Relaxed structures from a DFT study of interstitial O in amorphous In-Ga-Zn oxide (In:Ga:Zn = 1:1:2)

They can include metastable forms and reference structures, such as a clean host or a free molecule. Learned potentials proposed many of the starting structures, and made any amorphous part.

A periodic cell (Ga18In18O91Zn36), relaxed in r2SCAN:
163
Lattice="12.8336 0 0 0 12.8336 0 0 0 12.8336" pbc="T T T"
O 11.857 4.335 0.044
Zn 4.836 7.913 0.046
O 2.237 12.569 0.018
O 2.99 7.204 0.073
O 7.833 9.397 0.072
Zn 5.735 12.403 0.128
O 7.965 6.028 0.17
Zn 11.847 1.803 0.544
O 10.83 5.261 0.571
O 7.624 12.747 0.688
O 0.483 6.828 0.97
Ga 8.33 1.707 1.11
O 3.688 2.049 1.126
Zn 8.092 7.7 1.075
O 12.49 12.759 1.117
O 10.111 7.878 1.27
Zn 3.1 11.179 1.268
Ga 2.161 1.046 1.391
O 10.148 1.459 1.392
O 0.853 2.371 1.408
Ga 2.171 6.154 1.426
O 1.644 10.002 1.351
O 9.93 10.723 1.381
Zn 7.93 10.866 1.417
O 5.527 4.602 1.502
O 4.895 11.508 1.592
O 5.378 7.799 1.859
In 11.558 6.557 2.134
In 10.792 12.454 2.223
Zn 4.088 3.523 2.265
Zn 10.416 9.272 2.589
O 2.518 4.766 2.665
O 7.867 2.21 2.806
Zn 0.707 3.628 2.844
In 6.257 6.025 2.794
O 2.506 0.024 2.918
O 7.911 7.216 2.919
Zn 1.139 8.908 2.914
O 2.505 7.465 2.958
O 7.087 10.539 3.124
Ga 4.249 8.135 3.24
O 12.076 8.465 3.197
O 12.172 5.012 3.342
Ga 5.349 11.091 3.327
Zn 1.024 11.937 3.638
O 9.222 12.451 3.622
Zn 6.524 2.94 3.902
O 4.125 9.819 3.934
O 12.081 12.478 3.892
O 4.635 2.75 4.037
Zn 3.74 0.871 4.231
O 4.796 6.662 4.308
O 9.43 9.425 4.288
Ga 8.427 10.972 4.316
In 9.083 1.541 4.429
O 7.003 4.861 4.457
In 2.883 5.773 4.523
Ga 8.45 7.854 4.531
O 1.075 10.178 4.452
O 5.244 12.437 4.576
O 0.722 3.291 4.772
O 9.778 6.573 4.92
Zn 11.967 9.538 4.855
Ga 12.581 4.809 5.154
Ga 8.776 5.047 5.195
O 9.313 3.358 5.355
O 1.06 6.159 5.374
Zn 2.763 10 5.422
O 7.191 1.561 5.549
O 7.064 7.86 5.708
Ga 11.696 12.616 5.681
O 3.072 1.445 5.941
Ga 6.459 12.767 5.945
O 10.317 0.91 6.031
O 7.742 11.401 5.966
O 11.127 10.886 6.094
Zn 1.265 2.127 6.185
O 3.755 4.986 6.25
In 4.393 2.944 6.266
In 6.083 5.915 6.277
O 12.133 8.239 6.332
O 2.743 8.228 6.386
O 0.408 0.353 6.51
Zn 10.761 6.773 6.631
Ga 1.001 7.532 6.582
O 11.643 4.992 6.709
O 2.909 11.476 6.685
Zn 7.879 2.954 6.823
O 8.138 5.419 6.908
Zn 7.046 9.283 7.01
O 6.118 3.768 7.081
Zn 9.39 11.315 7.182
O 5.171 9.713 7.331
Zn 11.868 9.817 7.557
Ga 1.439 12.146 7.642
O 5.703 12.633 7.624
Ga 4.116 8.23 7.694
Ga 4.383 11.336 7.714
O 1.367 3.377 7.783
O 8.751 9.608 7.761
Zn 10.406 1.575 7.865
Zn 2.814 4.7 7.949
O 5.332 6.89 7.994
O 0.697 10.579 8.15
Zn 12.462 4.088 8.266
O 0.742 6.998 8.298
O 8.968 2.876 8.423
O 3.951 3.007 8.433
O 10.074 6.808 8.486
O 10.198 12.474 8.453
In 8.964 5.022 8.785
O 11.731 2.361 9.021
Zn 2.31 2.284 9.135
O 1.7 0.378 9.175
In 5.737 3.569 9.245
O 3.241 8.506 9.304
O 11.483 9.164 9.333
In 9.296 8.726 9.511
O 4.065 11.587 9.531
O 2.921 5.619 9.633
Ga 2.004 7.198 9.593
O 6.743 1.805 9.747
In 11.826 7.073 9.705
O 7.094 5.051 9.824
Zn 6.196 6.839 9.834
In 5.817 12.821 9.816
Zn 12.81 1.049 9.993
Zn 0.235 10.261 9.991
O 12.378 5.072 10.059
O 7.261 8.468 10.084
Ga 10.503 12.095 10.188
In 8.576 2.392 10.571
Zn 3.574 9.979 10.571
O 9.631 4.276 10.719
O 12.287 12.061 10.678
Zn 11.435 3.517 10.825
Zn 2.843 0.083 10.91
O 0.785 7.314 10.989
O 9.587 10.641 10.961
O 9.597 0.649 11.095
O 2.544 2.12 11.06
O 6.82 11.467 11.054
O 10.16 7.544 11.15
O 5.009 3.786 11.349
O 1.75 10.205 11.255
Ga 6.714 9.631 11.391
O 4.753 0.435 11.595
O 12.56 2.139 11.623
In 3.635 5.42 11.558
O 5.409 6.488 11.623
Zn 8.451 12.133 11.837
O 4.94 9.531 11.855
Zn 0.309 5.576 11.976
Zn 9.579 5.822 12.01
Zn 4.239 2.221 12.122
Zn 1.356 2.965 12.329
O 7.749 2.764 12.538
In 6.607 4.648 12.459
In 10.25 9.265 12.477
O 12.259 9.632 12.456
In 1.248 8.551 12.639
In 0.402 11.462 12.601
O 2.016 4.761 12.677

A periodic cell (Ga18In18O91Zn36), relaxed in HSE06:
163
Lattice="12.8336 0 0 0 12.8336 0 0 0 12.8336" pbc="T T T"
O 11.861 4.373 0.031
Zn 4.834 7.917 0.033
O 2.235 12.569 0.028
O 7.96 6.02 0.148
O 2.984 7.206 0.056
O 7.823 9.402 0.06
Zn 5.683 12.575 0.293
Zn 11.867 1.762 0.533
O 10.858 5.273 0.557
O 7.604 12.749 0.674
O 0.497 6.84 0.965
Ga 8.344 1.709 1.111
O 3.732 2.027 1.123
Zn 8.099 7.687 1.058
O 12.474 12.733 1.114
O 10.115 7.876 1.265
O 1.653 9.984 1.338
Zn 3.087 11.18 1.273
Ga 2.19 1.051 1.395
O 10.152 1.437 1.371
O 0.879 2.363 1.394
Ga 2.18 6.167 1.417
O 9.919 10.717 1.394
Zn 7.917 10.854 1.413
O 5.564 4.595 1.542
O 4.866 11.54 1.651
O 5.351 7.79 1.856
In 11.576 6.57 2.11
In 10.779 12.445 2.22
Zn 4.102 3.516 2.265
O 2.534 4.776 2.649
Zn 10.393 9.258 2.599
O 7.872 2.183 2.809
Zn 0.706 3.634 2.824
In 6.244 6.048 2.814
O 2.492 0.054 2.938
O 7.886 7.24 2.915
Zn 1.131 8.912 2.906
O 2.499 7.465 2.953
O 7.079 10.566 3.13
Ga 4.234 8.135 3.238
O 12.067 8.47 3.191
O 12.184 5.037 3.324
Ga 5.343 11.088 3.366
O 9.225 12.453 3.628
Zn 1.013 11.959 3.652
Zn 6.544 2.96 3.899
O 4.129 9.807 3.95
O 12.056 12.454 3.886
O 4.654 2.75 4.039
Zn 3.756 0.875 4.248
O 4.782 6.668 4.302
O 9.401 9.425 4.288
Ga 8.421 10.981 4.32
In 9.068 1.523 4.449
O 1.086 10.185 4.442
O 7 4.882 4.463
In 2.888 5.77 4.508
Ga 8.434 7.853 4.533
O 5.243 12.428 4.613
O 0.706 3.286 4.747
O 9.755 6.577 4.928
Zn 11.991 9.539 4.859
Ga 12.591 4.813 5.131
Ga 8.774 5.046 5.191
O 9.293 3.355 5.324
O 1.079 6.152 5.366
Zn 2.758 10.001 5.437
O 7.194 1.551 5.564
O 7.064 7.842 5.726
Ga 11.684 12.61 5.675
O 3.082 1.471 5.946
O 10.324 0.917 6.032
O 7.751 11.413 5.971
Ga 6.462 12.765 5.973
O 11.127 10.881 6.098
Zn 1.264 2.131 6.166
O 3.741 4.986 6.235
In 4.388 2.967 6.259
In 6.104 5.91 6.301
O 12.147 8.231 6.326
O 2.736 8.233 6.404
O 0.417 0.338 6.468
Zn 10.763 6.763 6.632
Ga 1.006 7.514 6.58
O 11.657 4.992 6.682
O 2.909 11.473 6.708
Zn 7.877 2.97 6.817
O 8.146 5.388 6.911
Zn 7.04 9.254 7.045
O 6.106 3.774 7.074
Zn 9.388 11.297 7.199
O 5.167 9.719 7.372
Zn 11.883 9.804 7.553
Ga 1.429 12.154 7.633
O 5.701 12.63 7.646
Ga 4.113 8.232 7.701
Ga 4.378 11.344 7.74
O 1.371 3.372 7.775
O 8.748 9.594 7.782
Zn 10.387 1.561 7.881
Zn 2.81 4.701 7.949
O 5.33 6.896 7.987
O 0.682 10.6 8.159
Zn 12.466 4.084 8.251
O 0.74 6.997 8.295
O 8.948 2.87 8.432
O 3.96 3.033 8.433
O 10.074 6.785 8.494
O 10.198 12.462 8.468
In 8.961 5.009 8.79
O 11.726 2.366 9.014
Zn 2.333 2.264 9.109
O 1.681 0.388 9.159
In 5.745 3.562 9.242
O 3.233 8.504 9.304
O 11.484 9.148 9.327
In 9.306 8.722 9.523
O 2.918 5.634 9.632
Ga 1.994 7.203 9.589
O 4.047 11.617 9.553
In 11.821 7.07 9.701
O 6.723 1.807 9.77
O 7.088 5.042 9.79
Zn 6.207 6.825 9.843
In 5.831 12.809 9.832
Zn 12.799 1.051 9.992
O 12.375 5.082 10.045
Zn 0.22 10.277 9.994
O 7.287 8.434 10.092
Ga 10.491 12.097 10.206
In 8.557 2.391 10.578
Zn 3.574 9.976 10.57
O 9.62 4.259 10.716
O 12.275 12.068 10.695
Zn 11.438 3.527 10.81
Zn 2.857 0.073 10.908
O 6.91 11.408 10.863
O 0.778 7.325 10.98
O 9.615 10.63 10.981
O 9.562 0.647 11.089
O 2.554 2.097 11.05
O 10.173 7.55 11.152
O 1.745 10.21 11.259
O 5.018 3.8 11.356
Ga 6.727 9.634 11.36
In 3.639 5.424 11.54
O 4.793 0.424 11.622
O 12.558 2.151 11.618
O 5.405 6.473 11.63
O 4.96 9.527 11.832
Zn 8.407 12.12 11.811
Zn 0.327 5.584 11.959
Zn 9.583 5.816 12.006
Zn 4.24 2.224 12.095
Zn 1.362 2.961 12.312
O 7.744 2.765 12.549
In 6.597 4.639 12.495
In 10.264 9.266 12.483
O 12.265 9.636 12.469
In 1.246 8.554 12.627
In 0.405 11.459 12.602
O 2.029 4.761 12.652

A periodic cell (Ga18In18O91Zn36, charge -1, net moment 1 μB), relaxed in r2SCAN:
163
Lattice="12.8336 0 0 0 12.8336 0 0 0 12.8336" pbc="T T T"
O 2.233 12.581 0.004
O 11.378 5.898 0.125
O 3.023 7.233 0.083
Zn 4.861 7.934 0.083
O 7.779 9.372 0.065
Zn 5.697 12.43 0.097
O 8.075 5.938 0.219
Zn 11.83 1.793 0.519
O 7.581 12.747 0.69
Ga 8.304 1.69 1.12
Zn 8.082 7.664 1.066
O 3.771 2.019 1.16
Zn 3.096 11.165 1.243
O 12.491 12.732 1.157
O 0.667 7.182 1.347
O 10.053 7.949 1.307
Ga 2.217 1.048 1.39
O 10.121 1.433 1.39
O 0.91 2.335 1.446
O 1.612 10.054 1.373
O 9.886 10.746 1.36
Zn 7.889 10.847 1.394
O 5.52 4.615 1.49
Ga 2.222 6.192 1.461
O 4.887 11.509 1.569
O 5.441 7.786 1.887
In 11.583 6.638 2.067
In 10.776 12.447 2.229
Zn 4.092 3.53 2.284
Zn 10.374 9.328 2.618
O 2.539 4.783 2.693
O 7.856 2.211 2.816
Zn 0.716 3.64 2.822
In 6.291 5.979 2.813
O 7.931 7.185 2.933
Zn 1.114 8.772 2.852
O 2.521 12.828 2.907
O 2.652 7.48 3.059
O 7.065 10.562 3.113
O 12 8.506 3.239
O 12.145 5.036 3.264
Ga 4.372 8.149 3.313
Ga 5.339 11.143 3.315
Zn 1.007 11.819 3.464
O 9.212 12.46 3.632
Zn 6.515 2.906 3.944
O 12.093 12.397 3.888
O 4.209 9.831 3.991
O 4.622 2.76 4.065
Zn 3.695 0.875 4.243
O 9.381 9.446 4.313
Ga 8.392 10.99 4.314
In 9.097 1.552 4.43
O 4.887 6.639 4.37
O 1.107 10.115 4.397
O 7.038 4.824 4.473
In 2.905 5.83 4.54
Ga 8.455 7.85 4.539
O 5.255 12.498 4.554
O 0.651 3.29 4.75
Zn 12.015 9.562 4.866
O 9.777 6.58 4.954
Ga 12.546 4.839 5.09
Ga 8.806 5.04 5.213
O 1.036 6.175 5.334
O 9.361 3.356 5.361
Zn 2.76 9.973 5.396
O 7.208 1.588 5.561
O 7.09 7.839 5.743
Ga 11.732 12.605 5.67
O 3.028 1.46 5.943
Ga 6.456 12.8 5.941
O 10.343 0.896 6.01
O 7.727 11.426 5.968
O 11.148 10.886 6.111
Zn 1.222 2.154 6.18
In 4.341 2.963 6.282
O 3.703 4.999 6.275
In 6.096 5.911 6.282
O 12.148 8.245 6.346
O 2.747 8.2 6.389
O 0.398 0.369 6.561
Zn 10.775 6.795 6.648
Ga 0.999 7.507 6.593
O 11.633 5.005 6.664
O 2.931 11.466 6.651
Zn 7.868 3.005 6.834
O 8.139 5.35 6.933
Zn 7.044 9.267 7.033
O 6.078 3.776 7.086
Zn 9.398 11.317 7.149
O 5.17 9.683 7.329
Zn 11.893 9.817 7.565
Ga 1.482 12.143 7.625
O 5.689 12.642 7.609
Ga 4.106 8.207 7.71
O 8.756 9.615 7.747
Ga 4.397 11.313 7.695
Zn 10.374 1.571 7.84
O 1.349 3.391 7.786
Zn 2.788 4.724 7.983
O 5.325 6.869 8.008
O 0.732 10.579 8.143
Zn 12.438 4.115 8.227
O 0.743 6.964 8.309
O 8.959 2.867 8.431
O 10.15 12.484 8.448
O 3.924 3.016 8.453
O 10.064 6.801 8.486
In 8.981 5.013 8.829
O 11.737 2.34 8.976
O 1.756 0.385 9.165
Zn 2.268 2.343 9.184
In 5.71 3.593 9.258
O 3.223 8.494 9.313
O 11.49 9.145 9.323
In 9.268 8.739 9.503
O 4.084 11.559 9.504
Ga 1.98 7.188 9.627
O 6.715 1.821 9.745
O 2.926 5.624 9.676
In 5.783 0.004 9.803
Zn 12.793 0.934 9.84
O 7.092 5.053 9.847
In 11.792 7.061 9.754
Zn 6.181 6.842 9.854
O 12.319 5.037 10.011
O 7.201 8.509 10.038
Zn 0.237 10.215 9.98
Ga 10.463 12.079 10.177
In 8.552 2.384 10.583
Zn 3.559 9.988 10.565
O 12.257 11.978 10.601
O 9.65 4.226 10.738
Zn 11.475 3.359 10.774
Zn 2.795 0.172 10.937
O 0.764 7.295 11.023
O 9.543 10.636 10.957
O 9.568 0.635 11.091
O 2.504 2.234 11.106
O 10.068 7.589 11.111
O 6.776 11.492 11.072
O 1.741 10.206 11.256
O 4.994 3.823 11.361
Ga 6.681 9.646 11.38
O 4.707 0.478 11.567
O 12.594 1.766 11.556
In 3.602 5.441 11.621
O 5.427 6.491 11.66
O 4.913 9.538 11.865
Zn 8.426 12.128 11.851
Zn 0.151 5.494 11.972
Zn 4.21 2.271 12.139
Zn 9.706 5.762 12.065
Zn 1.185 2.99 12.341
In 6.623 4.669 12.446
O 12.242 9.654 12.444
O 7.719 2.748 12.547
In 10.237 9.256 12.474
In 1.24 8.578 12.645
In 0.372 11.506 12.561
O 12.048 3.76 12.671
O 1.927 4.853 12.738

A periodic cell (Ga18In18O91Zn36, charge -1, net moment 1 μB), relaxed in HSE06:
163
Lattice="12.8336 0 0 0 12.8336 0 0 0 12.8336" pbc="T T T"
O 2.271 12.541 0.013
O 11.377 5.849 0.144
O 3.019 7.224 0.058
Zn 4.858 7.94 0.065
O 7.732 9.407 0.061
O 8.057 5.961 0.2
Zn 11.792 1.751 0.448
Zn 5.495 0.136 0.527
O 7.485 12.815 0.677
Ga 8.307 1.716 1.123
O 4.016 1.835 1.138
Zn 8.074 7.686 1.055
Zn 3.159 11.063 1.137
O 12.446 12.759 1.098
O 0.677 7.156 1.317
O 10.05 7.948 1.297
O 1.668 9.996 1.342
Ga 2.338 1.002 1.394
O 10.107 1.42 1.374
O 1.1 2.336 1.408
Ga 2.238 6.184 1.439
O 9.835 10.754 1.384
Zn 7.817 10.887 1.378
O 5.56 4.594 1.511
O 4.856 11.565 1.665
O 5.405 7.768 1.881
In 11.6 6.643 2.042
In 10.763 12.439 2.211
Zn 4.153 3.46 2.255
O 2.602 4.759 2.642
Zn 10.343 9.315 2.622
O 7.849 2.19 2.828
Zn 0.748 3.618 2.785
In 6.285 5.989 2.817
Zn 1.121 8.774 2.839
O 7.897 7.216 2.932
O 2.514 0.055 2.974
O 2.643 7.451 3.05
O 7.053 10.607 3.13
O 12.181 5.044 3.233
O 12.002 8.514 3.21
Ga 4.354 8.126 3.315
Ga 5.32 11.128 3.386
Zn 1.033 11.859 3.535
O 9.229 12.467 3.644
O 12.075 12.353 3.862
Zn 6.536 2.922 3.975
O 4.216 9.792 4.024
O 4.635 2.748 4.066
Zn 3.715 0.87 4.303
O 9.353 9.445 4.311
Ga 8.393 11.005 4.319
O 4.879 6.622 4.362
O 1.127 10.116 4.388
In 9.079 1.536 4.451
O 7.036 4.843 4.474
In 2.916 5.785 4.502
Ga 8.434 7.854 4.544
O 5.248 12.474 4.626
O 0.67 3.284 4.713
Zn 12.037 9.555 4.854
O 9.75 6.583 4.96
Ga 12.572 4.834 5.054
Ga 8.8 5.04 5.214
O 9.335 3.352 5.338
O 1.069 6.158 5.317
Zn 2.76 9.961 5.421
O 7.206 1.578 5.583
Ga 11.71 12.59 5.645
O 7.081 7.835 5.761
O 10.351 0.901 6.008
O 3.045 1.482 5.988
O 7.75 11.446 5.979
Ga 6.464 12.793 5.991
O 11.143 10.876 6.108
Zn 1.224 2.155 6.159
In 4.338 2.987 6.287
O 3.686 4.993 6.255
In 6.107 5.918 6.29
O 12.166 8.229 6.323
O 2.74 8.204 6.417
O 0.413 0.345 6.476
O 11.658 4.998 6.624
Zn 10.782 6.776 6.646
Ga 1.008 7.479 6.58
O 2.935 11.457 6.676
Zn 7.866 3.019 6.835
O 8.14 5.332 6.936
O 6.069 3.788 7.077
Zn 7.036 9.235 7.088
Zn 9.398 11.299 7.184
O 5.166 9.698 7.402
Zn 11.902 9.789 7.549
Ga 1.464 12.151 7.597
O 5.684 12.644 7.65
Ga 4.101 8.213 7.726
Ga 4.386 11.332 7.74
O 1.349 3.385 7.777
O 8.758 9.594 7.772
Zn 10.351 1.554 7.854
Zn 2.774 4.727 7.976
O 5.321 6.875 7.997
O 0.706 10.605 8.136
Zn 12.439 4.11 8.212
O 0.728 6.956 8.295
O 8.937 2.865 8.443
O 3.93 3.054 8.46
O 10.071 6.773 8.492
O 10.146 12.475 8.483
In 8.976 5.007 8.834
O 11.727 2.346 8.951
O 1.72 0.389 9.13
Zn 2.291 2.305 9.143
In 5.72 3.594 9.248
O 3.202 8.494 9.316
O 11.494 9.134 9.316
In 9.276 8.761 9.538
O 4.032 11.612 9.544
Ga 1.952 7.197 9.613
O 2.914 5.649 9.66
Zn 12.774 0.935 9.83
O 6.691 1.834 9.778
O 7.091 5.042 9.826
In 11.777 7.06 9.755
In 5.803 12.824 9.845
Zn 6.197 6.829 9.854
O 12.319 5.045 10.014
Zn 0.211 10.256 9.967
O 7.229 8.462 10.058
Ga 10.429 12.089 10.224
In 8.528 2.397 10.594
Zn 3.542 9.984 10.561
O 12.232 11.996 10.635
O 9.639 4.221 10.738
O 6.935 11.384 10.729
Zn 11.469 3.383 10.758
Zn 2.844 0.121 10.908
O 0.746 7.307 11.009
O 9.568 10.625 10.994
O 9.506 0.636 11.117
O 2.514 2.166 11.084
O 10.092 7.609 11.123
Ga 6.677 9.66 11.339
O 1.715 10.21 11.253
O 4.99 3.86 11.356
O 12.592 1.832 11.516
O 4.768 0.46 11.609
In 3.597 5.471 11.587
O 5.422 6.487 11.658
O 4.913 9.548 11.845
Zn 8.291 12.149 11.821
Zn 4.214 2.279 12.038
Zn 0.149 5.493 11.973
Zn 9.705 5.777 12.078
Zn 1.212 2.966 12.328
In 6.612 4.684 12.462
In 10.243 9.279 12.495
O 12.242 9.669 12.516
O 7.712 2.78 12.559
In 1.218 8.566 12.63
In 0.385 11.502 12.57
O 12.034 3.736 12.716
O 1.938 4.845 12.69

A periodic cell (Ga18In18O91Zn36, charge -1, net moment 1 μB), relaxed in r2SCAN:
163
Lattice="12.8336 0 0 0 12.8336 0 0 0 12.8336" pbc="T T T"
O 7.86 9.366 0.023
Zn 5.73 12.33 0.048
O 2.215 12.635 0.001
O 11.456 5.377 0.147
Zn 4.862 7.91 0.06
O 8.127 5.934 0.166
Zn 11.82 1.679 0.476
O 7.618 12.705 0.648
Zn 8.154 7.65 1.002
Ga 8.321 1.656 1.068
O 3.613 2.163 1.11
O 4.168 5.42 1.068
O 12.455 12.728 1.097
O 0.702 7.109 1.245
O 10.162 7.854 1.198
O 10.134 1.402 1.344
Zn 3.062 11.25 1.292
Ga 2.118 1.119 1.365
O 0.757 2.398 1.361
Ga 2.343 6.159 1.422
O 1.584 10.095 1.356
O 9.934 10.687 1.374
Zn 7.935 10.823 1.379
O 4.871 11.545 1.568
O 6.028 4.265 1.724
In 11.644 6.508 1.947
O 5.466 7.918 1.874
Zn 3.975 3.715 2.184
In 10.775 12.421 2.24
Zn 10.403 9.207 2.579
In 6.253 6.091 2.74
O 7.861 2.134 2.774
O 2.297 4.748 2.789
Zn 1.104 8.761 2.814
O 2.486 0.067 2.87
Zn 0.618 3.617 2.858
O 7.954 7.231 2.864
O 2.638 7.489 2.996
O 7.074 10.566 3.082
O 12.035 8.434 3.218
O 12.022 4.99 3.286
Ga 4.335 8.187 3.279
Ga 5.35 11.146 3.3
Zn 6.476 3.15 3.518
Zn 1.051 11.84 3.538
O 9.22 12.448 3.637
O 4.627 2.846 3.948
O 12.122 12.439 3.855
O 4.181 9.863 3.974
Zn 3.759 0.962 4.138
O 4.846 6.661 4.306
O 9.406 9.427 4.265
Ga 8.405 10.964 4.29
O 7.027 4.918 4.425
O 1.106 10.11 4.383
In 9.006 1.534 4.456
In 2.87 5.834 4.52
Ga 8.443 7.851 4.5
O 5.244 12.503 4.533
O 0.495 3.224 4.774
Zn 12.008 9.525 4.833
O 9.756 6.587 4.932
Ga 12.486 4.829 5.091
Ga 8.774 5.049 5.198
O 1.003 6.153 5.331
O 9.298 3.357 5.357
Zn 2.752 9.987 5.403
O 7.219 1.51 5.645
Ga 11.73 12.627 5.634
O 7.051 7.892 5.673
O 3.07 1.517 5.851
O 7.701 11.354 5.945
Ga 6.434 12.75 5.946
O 10.331 0.896 5.99
O 11.156 10.893 6.058
Zn 1.261 2.161 6.153
In 4.42 2.992 6.183
O 3.735 5.024 6.245
In 6.087 5.942 6.238
O 2.739 8.2 6.368
O 12.151 8.253 6.354
O 0.412 0.374 6.511
Zn 10.741 6.819 6.614
Ga 0.996 7.492 6.579
O 11.6 5.029 6.681
O 2.892 11.475 6.672
Zn 7.853 2.958 6.824
O 8.13 5.444 6.909
Zn 7.046 9.334 6.957
O 6.108 3.808 7.066
Zn 9.415 11.319 7.129
O 5.154 9.691 7.325
Zn 11.897 9.857 7.536
Ga 1.437 12.169 7.641
O 5.678 12.589 7.619
Ga 4.103 8.206 7.691
O 8.756 9.627 7.729
Ga 4.354 11.302 7.715
Zn 10.415 1.58 7.807
O 1.395 3.414 7.759
Zn 2.864 4.723 7.98
O 5.324 6.87 7.984
Zn 12.499 4.145 8.177
O 0.702 10.613 8.182
O 0.791 6.936 8.295
O 8.991 2.885 8.404
O 3.958 2.989 8.393
O 10.208 12.481 8.417
O 10.063 6.829 8.466
In 8.956 5.04 8.778
O 11.775 2.363 8.941
Zn 2.31 2.322 9.128
O 1.71 0.412 9.169
In 5.713 3.583 9.234
O 3.231 8.484 9.302
O 11.477 9.196 9.297
In 9.289 8.735 9.475
O 4.049 11.572 9.528
Ga 2.026 7.144 9.635
O 6.729 1.803 9.689
O 2.976 5.587 9.713
In 11.824 7.11 9.662
O 7.094 5.034 9.829
Zn 6.186 6.839 9.818
In 5.79 12.828 9.788
Zn 12.82 1.09 10.002
O 12.345 5.082 9.989
O 7.248 8.489 10.024
Zn 0.218 10.264 10.018
Ga 10.517 12.109 10.152
In 8.558 2.381 10.526
Zn 11.377 3.5 10.601
Zn 3.589 9.951 10.572
O 9.618 4.268 10.707
O 12.293 12.12 10.681
Zn 2.822 0.095 10.896
O 9.591 10.666 10.93
O 0.741 7.354 10.959
O 6.8 11.479 11.046
O 9.603 0.658 11.055
O 2.486 2.16 11.065
O 10.152 7.574 11.103
O 1.777 10.256 11.245
O 5.042 3.781 11.363
Ga 6.724 9.624 11.357
O 4.729 0.455 11.57
O 12.456 2.287 11.62
O 5.505 6.501 11.629
In 3.675 5.425 11.7
Zn 8.46 12.134 11.799
Zn 0.167 5.622 11.904
O 4.966 9.546 11.856
Zn 4.209 2.236 12.116
Zn 9.805 5.79 12.083
Zn 1.302 3.057 12.309
O 12.27 9.651 12.33
In 6.691 4.654 12.393
In 10.264 9.273 12.435
O 7.765 2.722 12.495
O 1.819 4.881 12.617
In 1.269 8.588 12.613
In 0.427 11.46 12.6
O 2.987 7.34 12.761
